Relaxed surfaces of HfTiO4 (C2)

Miller indices refer to the conventional cell with roughly a = 5.5 Å, b = 5.5 Å, c = 15.3 Å, beta = 99.9°. A slab's termination, or an adsorbate's site, needn't be the most stable one. Unless it was free, the lattice is the bulk crystal's, which may come from another functional.

A (001) slab (6 Hf, 24 O and 6 Ti atoms), relaxed in r2SCAN:
36
Lattice="5.5164 0 0 0 5.5163 0 0 0 30.0581" pbc="T T F"
O 2.004 0.039 8.154
O 5.42 2.107 8.155
Ti 0.335 0.443 8.711
O 4.474 4.596 9.265
Ti 2.841 0.02 9.804
Ti 5.416 2.938 9.809
O 0.962 1.097 10.226
O 3.798 1.56 10.18
O 1.425 3.93 10.166
O 5.194 2.989 11.782
O 2.865 5.324 11.772
Hf 4.008 1.424 12.332
Hf 1.289 4.155 12.312
O 5.488 0.111 12.88
O 2.448 2.591 12.919
O 1.463 4.346 14.431
O 4.15 1.552 14.476
Hf 0.023 0.136 15.006
Hf 2.735 2.894 15.052
O 1.295 1.588 15.627
O 4.125 4.31 15.582
O 0.31 5.35 17.139
O 2.787 2.869 17.178
Hf 1.469 1.396 17.746
Hf 4.266 4.182 17.726
O 3.08 0.231 18.276
O 5.409 2.566 18.286
O 1.797 3.855 19.832
O 1.333 1.172 19.892
O 4.476 4.318 19.878
Ti 2.859 0.18 20.249
Ti 5.433 2.778 20.254
O 3.8 1.838 20.794
Ti 2.424 3.201 21.347
O 0.754 2.798 21.904
O 2.854 4.865 21.903
